Relaxed structures: amorphous Zr67W28Al5

A learned potential made each cell by melting and quenching, and DFT then relaxed it at 0 K.

A cell of the glass, with its volume free (Al4W28Zr66), relaxed in r2SCAN:
98
Lattice="12.6686 0 0 0 12.6686 0 0 0 12.6686" pbc="T T T"
Zr 11.396 3.465 0.306
Zr 3.86 5.872 0.417
Zr 1.48 8.63 0.385
Zr 1.658 12.017 0.378
W 4.343 0.215 0.828
W 6.756 6.25 0.85
Zr 9.615 5.997 1.051
Zr 10.935 9.251 1.371
W 4.682 8.184 1.461
W 8.759 11.394 1.5
Zr 5.88 3.694 1.559
Zr 6.84 0.837 1.801
Zr 1.55 4.309 1.814
Zr 9.948 1.322 1.907
Al 12.362 6.623 1.87
Zr 7.803 8.737 1.867
Al 5.728 10.783 1.854
W 0.245 1.706 2.034
Zr 12.155 11.648 2.44
W 2.459 7.26 2.611
Zr 2.955 10.326 2.638
Zr 3.469 2.09 2.727
Zr 8.587 3.905 2.963
W 11.458 4.046 2.96
W 1.661 0.025 3.463
Zr 0.378 8.908 3.748
Zr 3.822 5.085 3.806
Zr 9.948 7.041 3.828
Zr 10.019 10.591 3.894
W 7.405 11.171 3.903
Zr 6.847 6.218 3.974
Zr 5.277 8.989 4.033
Zr 4.873 12.516 4.11
W 5.905 3.148 4.296
Zr 1.174 3.119 4.423
Zr 8.409 1.163 4.49
Zr 0.407 5.996 4.55
Zr 11.5 1.129 4.787
W 2.994 7.494 5.145
W 7.985 8.903 5.3
Zr 10.408 4.22 5.367
Zr 0.191 11.171 5.608
Zr 3.223 10.408 5.916
Zr 2.205 0.887 5.992
W 4.26 2.939 6.221
Zr 10.742 8.673 6.243
Zr 7.566 3.756 6.481
Zr 5.115 5.601 6.532
W 1.038 8.415 6.462
Zr 6.218 10.898 6.521
Zr 6.513 1.167 6.56
Zr 9.369 11.527 6.562
W 5.775 8.246 6.693
Zr 8.437 6.604 6.845
Zr 2.199 5.119 6.934
Zr 12.535 3.033 7.155
W 9.799 1.561 7.262
Zr 11.912 6.191 7.506
W 12.2 0.242 7.641
W 4.329 0.193 7.754
Zr 3.191 8.026 8.037
W 10.031 4.11 8.101
W 2.132 11.514 8.167
Zr 12.305 9.959 8.518
Zr 7.779 9.455 8.603
Zr 2.284 2.15 8.835
Zr 5.461 3.054 8.919
Zr 6.943 12.486 9.135
Zr 5.877 7.011 9.198
W 8.404 2.273 9.327
Al 7.825 4.956 9.343
Zr 9.954 7.918 9.306
Zr 4.785 10.176 9.277
W 0.474 4.309 9.537
Zr 10.009 11.998 9.489
Zr 3.287 5.173 9.824
Zr 0.875 7.342 9.835
Zr 11.221 2.11 9.945
Zr 0.526 12.476 10.21
W 2.002 10.028 10.45
Zr 10.575 5.158 10.499
Zr 3.744 0.025 10.66
W 3.435 7.843 10.961
W 5.907 4.945 11.349
W 8.183 6.751 11.386
W 12.149 10.087 11.378
Zr 6.211 1.673 11.486
W 8.764 0.843 11.598
Zr 9.182 9.946 11.62
Zr 6.138 8.531 11.72
Zr 11.328 7.553 11.826
Zr 1.134 2.278 11.851
Zr 0.982 5.509 12.041
Zr 6.631 11.516 11.995
Zr 3.762 3.003 12.061
Zr 8.377 3.663 12.158
Zr 11.262 0.002 12.44
Al 3.902 10.282 12.406

A cell of the glass, with its volume free (Al6W28Zr68), relaxed in r2SCAN:
102
Lattice="12.8572 0 0 0 12.8572 0 0 0 12.8572" pbc="T T T"
Zr 12.197 4.226 0.176
W 5.186 11.391 0.183
W 1.564 6.339 0.497
W 7.592 10.551 0.846
Zr 0.945 1.381 0.962
Zr 3.759 8.537 0.968
W 6.25 6.146 1.075
Zr 12.287 11.724 1.115
Zr 9.213 6.253 1.303
Zr 10.328 9.241 1.399
W 3.885 5.301 1.571
Zr 0.755 9.074 1.568
W 9.417 12.147 1.823
Zr 2.902 11.781 2.003
Al 8.715 1.77 2.099
Zr 6.462 3.456 2.222
W 7.378 8.105 2.292
Zr 3.684 2.136 2.466
Zr 12.191 6.434 2.514
Zr 6.228 12.824 2.522
Zr 10.86 3.617 2.692
Zr 1.262 4.006 2.703
W 11.266 0.83 2.969
W 2.199 6.811 3.1
Zr 5.4 10.078 3.099
W 8.215 10.327 3.458
W 4.878 7.32 3.626
W 0.896 1.246 3.742
W 2.848 9.403 3.821
Zr 10.99 10.514 3.914
Zr 7.247 5.601 4.101
Zr 9.66 7.774 4.067
Zr 0.788 11.411 4.122
Zr 8.603 0.029 4.536
Zr 4.008 4.731 4.476
Zr 0.321 8.292 4.724
Zr 5.79 1.952 4.83
Zr 8.702 2.982 4.771
Al 7.034 8.35 5.029
Zr 3.76 12.312 4.997
Zr 10.594 5.278 5.061
Zr 2.426 2.499 5.447
Zr 0.818 5.288 5.472
Zr 11.945 2.583 5.615
W 6.444 11.42 5.57
W 2.92 7.28 5.73
Zr 11.32 12.756 5.7
W 4.791 9.39 5.943
Zr 9.018 10.061 6.271
W 5.504 6.595 6.387
W 5.978 4.006 6.518
Zr 2.085 10.001 6.58
Zr 11.076 7.604 6.814
Zr 8.334 6.168 6.945
Zr 1.282 0.054 7.075
Zr 12.05 10.396 7.111
W 6.489 0.537 7.326
W 8.948 12.689 7.336
Zr 4.03 1.831 7.565
Zr 8.684 2.818 7.622
Zr 3.231 5.052 7.59
Zr 11.445 4.733 7.816
Zr 0.912 7.278 7.848
Zr 4.118 11.52 8.039
Zr 3.745 8.085 8.439
Zr 6.935 10.735 8.41
Zr 11.384 1.043 8.453
Zr 1.011 2.954 8.464
Al 9.171 8.41 8.642
Zr 6.208 5.095 9.005
Zr 1.198 10.402 9.372
Zr 10.202 10.895 9.407
Zr 6.6 7.947 9.452
Zr 6.141 2.147 9.698
Al 11.756 8.295 9.68
Al 2.47 0.517 9.787
Zr 8.731 0.591 10.018
Zr 9.782 6.013 10.093
Zr 3.471 3.52 10.197
W 8.419 3.568 10.182
Zr 11.207 3.352 10.44
Zr 0.877 5.367 10.507
W 5.454 12.478 10.536
Zr 4.494 9.718 10.802
Zr 12.504 12.657 10.93
W 7.349 10.787 11.121
W 0.975 2.39 11.278
Zr 1.573 8.364 11.289
Zr 4.227 6.466 11.442
Al 7.313 6.056 11.519
Zr 9.058 8.597 11.617
W 11.991 9.999 11.762
Zr 2.156 11.443 12.102
W 9.802 11.512 12.152
Zr 5.597 3.79 12.319
Zr 3.861 1.176 12.42
Zr 11.759 7.154 12.405
Zr 7.318 0.714 12.632
W 6.305 8.503 12.582
Zr 10.634 1.395 12.812
W 2.484 3.823 12.813
Zr 8.759 3.838 12.811

A cell of the glass, with its volume free (Al4W28Zr66), relaxed in r2SCAN:
98
Lattice="12.6993 0 0 0 12.6993 0 0 0 12.6993" pbc="T T T"
W 2.727 9.746 0.011
W 1.626 2.04 0.092
W 4.812 11.512 0.197
Zr 11.511 0.378 0.294
W 0.437 8.07 0.336
Zr 7.613 10.558 0.393
Zr 3.286 6.787 0.499
Zr 10.524 9.791 0.551
W 6.753 0.697 0.724
Zr 10.822 6.461 0.918
Al 9.293 2.176 1.021
Zr 12.145 3.436 1.195
W 8.528 8.046 1.332
Zr 5.293 4.01 1.449
W 6.34 6.687 1.467
Zr 0.475 10.691 1.535
Zr 8.382 4.743 1.555
Zr 5.045 9.093 1.732
Zr 3.971 1.318 1.788
W 9.011 12.489 1.983
Zr 2.248 4.102 2.239
W 0.772 6.25 2.169
W 3.167 11.332 2.36
Zr 1.029 0.751 2.605
Zr 2.151 8.617 2.756
W 11.198 11.574 3.097
Zr 6.186 11.842 3.1
Zr 11.853 8.27 3.226
Zr 7.334 2.136 3.396
W 8.991 6.584 3.479
Zr 9.158 9.716 3.468
Zr 10.635 1.761 3.61
Zr 11.358 4.877 3.672
Zr 4.054 6.559 3.672
Al 6.565 5.201 3.826
Zr 6.763 8.388 3.965
Zr 4.256 3.192 4.207
W 4.126 9.853 4.354
W 1.346 10.858 4.492
W 8.913 4.335 4.835
Zr 3.605 0.154 4.899
Zr 1.141 2.629 4.919
Zr 8.895 12.204 4.929
Zr 1.178 5.589 5.068
W 12.651 0.158 5.217
Zr 10.709 7.129 5.72
W 6.36 0.884 5.81
Zr 1.789 8.251 5.77
Zr 11.572 9.966 5.792
W 6.074 11.034 5.873
Zr 6.332 3.61 6.341
Zr 7.732 6.31 6.326
Zr 5.263 8.241 6.333
Zr 9.12 2.037 6.496
Zr 3.875 5.611 6.662
Zr 11.001 4.481 6.786
Zr 8.433 9.328 6.835
W 3.334 10.561 6.803
Zr 3.428 2.608 7.013
W 1.745 12.646 7.239
Zr 11.078 12.311 7.428
Zr 0.061 2.178 7.741
Zr 8.067 12.141 7.941
Zr 4.785 0.093 7.997
W 0.91 10.131 8.001
Zr 0.178 7.385 8.402
W 5.751 10.025 8.44
Zr 3.339 8.241 8.477
Zr 1.654 4.692 8.603
Zr 9.735 7.08 8.655
Zr 8.336 4.432 8.793
W 11.135 9.687 8.764
Zr 6.923 1.882 8.967
Zr 6.408 7.106 8.999
Zr 5.028 4.228 9.178
Zr 10.019 1.909 9.357
Al 11.508 4.925 9.463
Zr 2.508 1.845 9.665
Zr 0.364 12.636 9.847
Zr 3.169 11.005 9.929
Zr 8.523 9.287 10.21
W 3.423 6.242 10.309
Zr 6.441 11.691 10.544
Zr 9.96 11.683 10.564
W 1.814 8.178 10.738
Zr 12.498 2.657 10.844
Al 11.282 7.742 10.984
Zr 0.123 10.28 11.12
Zr 5.206 8.682 11.323
Zr 4.543 1.179 11.437
W 8.426 0.87 11.561
Zr 8.312 6.588 11.576
Zr 7.128 3.229 11.725
Zr 10.068 4.039 11.725
Zr 0.63 5.548 11.714
Zr 3.318 3.974 11.795
W 5.703 5.696 11.815
W 2.11 12.341 12.491

A cell of the glass, with its volume free (Al6W28Zr68), relaxed in r2SCAN:
102
Lattice="12.8425 0 0 0 12.8425 0 0 0 12.8425" pbc="T T T"
Zr 10.124 8.653 0.003
W 10.848 1.696 0.299
Zr 7.049 4.23 0.343
Zr 6.997 7.762 0.501
Zr 12.199 12.025 0.462
Zr 2.671 3.621 0.629
W 0.559 5.503 0.624
W 4.044 11.821 0.66
Zr 0.341 8.713 0.85
W 8.463 10.829 0.906
Al 9.247 5.968 1.092
Zr 4.628 6.02 1.301
W 6.132 10.263 1.329
W 11.22 4.145 1.548
Zr 3.545 9.092 1.601
Zr 6.457 0.389 1.905
W 5.183 3.26 1.947
Zr 0.352 1.919 1.965
Zr 9.619 0.178 2.323
Zr 8.621 3.056 2.31
Zr 1.703 11.468 2.282
Zr 11.471 7.095 2.493
Zr 3.482 1.147 2.642
Zr 1.888 6.837 2.697
W 8.638 8.184 2.692
Zr 10.706 10.208 2.66
W 7.125 5.965 2.851
Zr 6.015 8.554 3.618
Zr 0.094 4.523 3.746
Zr 3.096 3.965 3.808
Zr 7.816 10.936 3.922
Zr 4.849 11.569 3.891
Zr 12.321 12.472 4.043
Zr 10.948 2.287 4.123
Zr 9.8 5.373 4.151
W 4.593 6.292 4.157
Zr 0.357 9.288 4.295
Zr 6.402 3.852 4.427
W 1.156 1.881 4.647
Zr 3.344 9.171 4.633
Zr 7.436 1.087 4.676
W 12.075 6.893 5.321
Zr 9.885 8.632 5.307
Zr 1.976 12.1 5.466
Zr 2.044 6.307 5.574
Zr 7.372 6.746 5.566
Zr 9.829 12.235 5.611
Zr 4.315 1.555 5.796
Al 6.562 9.676 6.233
Zr 8.966 3.454 6.332
Al 4.389 4.647 6.303
W 1.958 3.193 6.643
W 11.91 10.676 6.555
W 1.821 9.036 6.674
Zr 12.178 4.545 6.817
Zr 4.65 7.571 6.936
W 6.881 12.289 6.858
Zr 12.381 1.098 7.042
Zr 4.119 11.239 7.047
W 6.536 2.515 7.117
W 9.649 6.35 7.123
W 8.753 0.891 7.79
Zr 12.359 7.976 7.806
Zr 8.976 10.297 7.947
Zr 6.772 5.158 8.137
Al 2.458 0.884 8.176
Zr 2.158 5.838 8.358
Al 7.475 7.858 8.358
Zr 1.102 11.089 8.359
W 10.921 12.017 8.558
Zr 4.036 3.363 8.698
W 0.868 3.008 9.032
Zr 9.986 4.467 9.017
Zr 5.911 10.337 8.97
Zr 5.565 0.773 9.09
Zr 2.936 8.848 9.177
Al 12.524 5.256 9.848
Zr 10.167 7.467 9.773
W 7.932 12.372 9.777
Zr 10.611 1.689 9.857
Zr 7.544 2.86 9.859
Zr 4.887 6.885 9.982
Zr 0.332 0.213 10.347
Zr 11.826 9.983 10.31
Zr 3.566 12.124 10.51
W 2.701 2.147 10.77
Zr 0.688 7.605 10.844
W 2.202 4.84 10.905
Zr 7.836 6.166 10.925
Zr 7.817 9.483 10.993
Zr 4.951 4.405 11.39
Zr 9.917 11.773 11.503
Zr 0.002 3.019 11.838
Zr 4.682 9.357 11.754
W 6.401 11.809 11.839
Zr 9.77 3.898 11.923
Zr 1.719 10.504 11.985
W 11.42 6.21 12.202
Zr 8.204 1.161 12.402
Zr 4.93 1.494 12.367
W 2.727 6.988 12.445
W 2.025 0.577 12.816

A cell of the glass, with its volume free (Al4W28Zr66), relaxed in r2SCAN:
98
Lattice="12.6847 0 0 0 12.6847 0 0 0 12.6847" pbc="T T T"
Zr 3.036 3.82 0.399
Zr 2.044 9.286 0.416
Zr 4.333 11.068 0.408
Al 7.085 10.036 0.467
Zr 6.002 3.021 0.703
Zr 11.491 3.65 0.678
W 6.692 0.072 0.812
W 9.628 8.842 0.915
W 11.336 0.318 0.988
W 5.011 8.269 1.206
Zr 8.982 1.648 1.642
Zr 11.877 10.447 1.639
Zr 3.831 0.997 1.768
Zr 12.315 7.363 1.75
Zr 2.856 6.508 1.886
Zr 0.944 1.828 1.969
Zr 9.42 5.983 1.965
Zr 6.075 5.551 2.426
W 1.628 11.746 2.377
W 7.596 8.389 2.518
Zr 8.83 11.187 2.687
Zr 0.79 4.742 2.944
Zr 5.66 10.757 2.985
Zr 2.954 9.208 3.341
Zr 6.267 1.461 3.365
W 11.346 2.932 3.388
Zr 3.825 3.537 3.566
Zr 10.277 8.602 3.848
Zr 11.604 0.134 3.886
Zr 8.352 3.7 3.858
W 5.478 7.809 3.917
W 0.69 7.348 4.224
W 7.941 6.621 4.427
Zr 10.783 5.686 4.627
Zr 3.116 12.383 4.581
Zr 0.462 10.251 4.678
Zr 8.676 0.548 4.841
Zr 3.359 6.299 4.884
Zr 1.244 2.13 5.083
Zr 7.696 9.669 5.322
W 5.817 4.846 5.387
Al 5.958 11.952 5.445
W 10.372 11.001 5.711
Zr 0.656 5.008 5.95
Zr 4.662 9.424 5.933
Zr 4.967 1.769 6.04
Zr 10.662 2.795 5.968
W 11.721 8.137 6.377
W 7.524 2.53 6.531
W 8.413 4.962 6.532
W 0.267 0.081 6.555
W 9.238 7.572 6.605
W 6.367 7.04 6.77
Zr 1.729 8.116 6.796
Zr 3.317 3.881 6.957
Zr 2.438 11.104 7.26
W 12.32 10.466 7.601
Zr 10.955 5.442 7.687
Zr 7.547 12.453 7.746
Zr 10.484 0.43 7.815
W 4.021 6.302 7.759
W 6.121 4.414 8.017
W 4.909 11.956 7.996
Zr 0.22 2.77 8.142
Zr 9.668 10.046 8.123
Zr 2.849 1.312 8.227
Zr 6.949 9.156 8.514
Zr 4.102 8.952 8.719
Al 5.787 1.863 8.875
Zr 8.763 3.019 8.866
Zr 1.309 5.748 8.928
Zr 8.432 6.229 9.224
Zr 11.499 7.837 9.31
Zr 0.507 12.66 9.37
Zr 1.234 9.35 9.745
W 5.678 6.63 9.793
Zr 3.772 4.104 10.105
Al 9.104 12.043 10.087
Zr 11.293 4.087 10.324
Zr 3.28 11.324 10.336
W 6.454 4.129 10.574
Zr 6.347 11.394 10.647
Zr 8.883 9.226 10.924
Zr 11.483 10.84 11.008
Zr 3.062 7.184 11.069
Zr 10.88 1.331 11.246
Zr 1.189 2.441 11.213
Zr 7.624 1.458 11.271
Zr 4.308 1.224 11.356
W 5.222 8.862 11.362
Zr 10.382 6.486 11.825
Zr 0.775 5.658 12.031
W 12.29 8.431 12.016
Zr 8.634 4.191 12.097
Zr 7.373 7.118 12.324
W 4.947 5.833 12.498
Zr 1.212 12.234 12.479
W 9.211 11.782 12.67

A cell of the glass, with its volume free (Al6W28Zr68), relaxed in r2SCAN:
102
Lattice="12.8383 0 0 0 12.8383 0 0 0 12.8383" pbc="T T T"
Zr 5.944 11.837 0.123
Al 8.61 0.716 0.272
Zr 4.207 2.28 0.334
W 10.93 4.708 0.441
Zr 8.737 10.581 0.611
Zr 11.21 12.299 0.666
W 6.012 9.181 0.983
Zr 8.259 3.437 1.226
Zr 6.504 6.522 1.324
Zr 3.413 7.481 1.291
Zr 1.089 10.09 1.725
Zr 3.489 12.441 1.686
Zr 0.811 1.03 2.024
Zr 2.501 4.661 1.968
Zr 0.095 7.04 1.996
Zr 9.693 6.232 2.147
Zr 10.794 9.311 2.097
Zr 5.371 4.223 2.288
Zr 6.193 1.201 2.379
Zr 12.632 3.941 2.545
Zr 10.584 2.025 2.648
W 3.827 10.024 2.601
W 8.055 8.445 2.838
Zr 8.88 12.677 2.955
W 3.27 1.911 3.204
Zr 6.405 10.892 3.437
Al 11.725 11.936 3.557
Zr 5.377 8.021 3.847
W 8.002 2.802 3.975
Zr 2.22 8.17 4.234
Zr 7.406 5.626 4.311
W 1.786 3.723 4.646
W 0.276 5.86 4.611
Zr 1.598 11.64 4.552
W 4.439 12.686 4.648
Zr 3.846 5.651 4.666
Zr 12.343 8.916 4.664
Zr 9.374 10.411 4.727
Zr 10.39 4.343 4.827
W 9.876 7.364 4.766
Zr 12.639 1.587 4.934
Zr 5.219 2.893 4.971
W 3.782 10.3 5.436
Zr 7 0.447 5.578
W 7.703 8.385 5.707
Zr 9.83 1.009 5.759
Zr 2.629 1.478 6.082
W 11.627 11.384 6.25
W 7.523 3.276 6.438
Zr 6.117 10.676 6.661
W 6.005 5.65 6.868
Zr 11.642 6.228 7
Zr 1.771 6.485 6.952
Zr 4.453 7.966 6.969
Zr 0.321 3.572 7.107
Zr 8.636 6.076 7.207
Zr 10.501 8.812 7.23
Zr 1.312 9.693 7.186
Zr 3.692 4.105 7.389
W 3.302 11.844 7.538
Zr 8.912 11.328 7.608
Zr 0.622 12.806 7.693
Zr 9.978 3.359 7.877
Zr 5.039 1.331 7.993
W 10.733 0.588 8.35
W 8.056 1.049 8.397
Zr 7.458 8.807 8.642
W 11.628 10.835 8.914
Al 2.218 2.031 8.961
Zr 6.847 3.686 9.05
W 4.619 5.812 9.311
Zr 4.403 10.038 9.296
W 6.309 12.043 9.252
Zr 12.737 7.933 9.521
W 12.359 2.405 9.58
W 9.87 7.028 9.585
W 2.764 7.721 9.594
Zr 1.712 4.969 9.661
Al 7.19 6.367 9.812
Zr 1.54 10.642 10
Zr 11.528 4.853 10.063
W 9.792 9.414 10.251
W 4.143 3.182 10.363
Zr 3.691 0.04 10.651
Zr 12.361 0.082 10.682
Zr 9.479 2.187 10.669
Zr 9.123 12.055 10.681
Zr 6.522 1.41 11.089
Al 6.9 10.082 11.074
Zr 5.135 7.658 11.392
Zr 8.949 5.027 11.515
Zr 1.657 2.331 11.816
Zr 6.141 4.508 11.913
W 1.597 7.793 11.917
W 3.532 5.167 12.017
Zr 12.074 9.997 11.954
Zr 11.266 7.268 12.242
Zr 8.264 7.906 12.253
Zr 3.364 9.956 12.36
Zr 0.709 5.141 12.471
Al 1.423 12.183 12.547
Zr 11.605 2.311 12.63
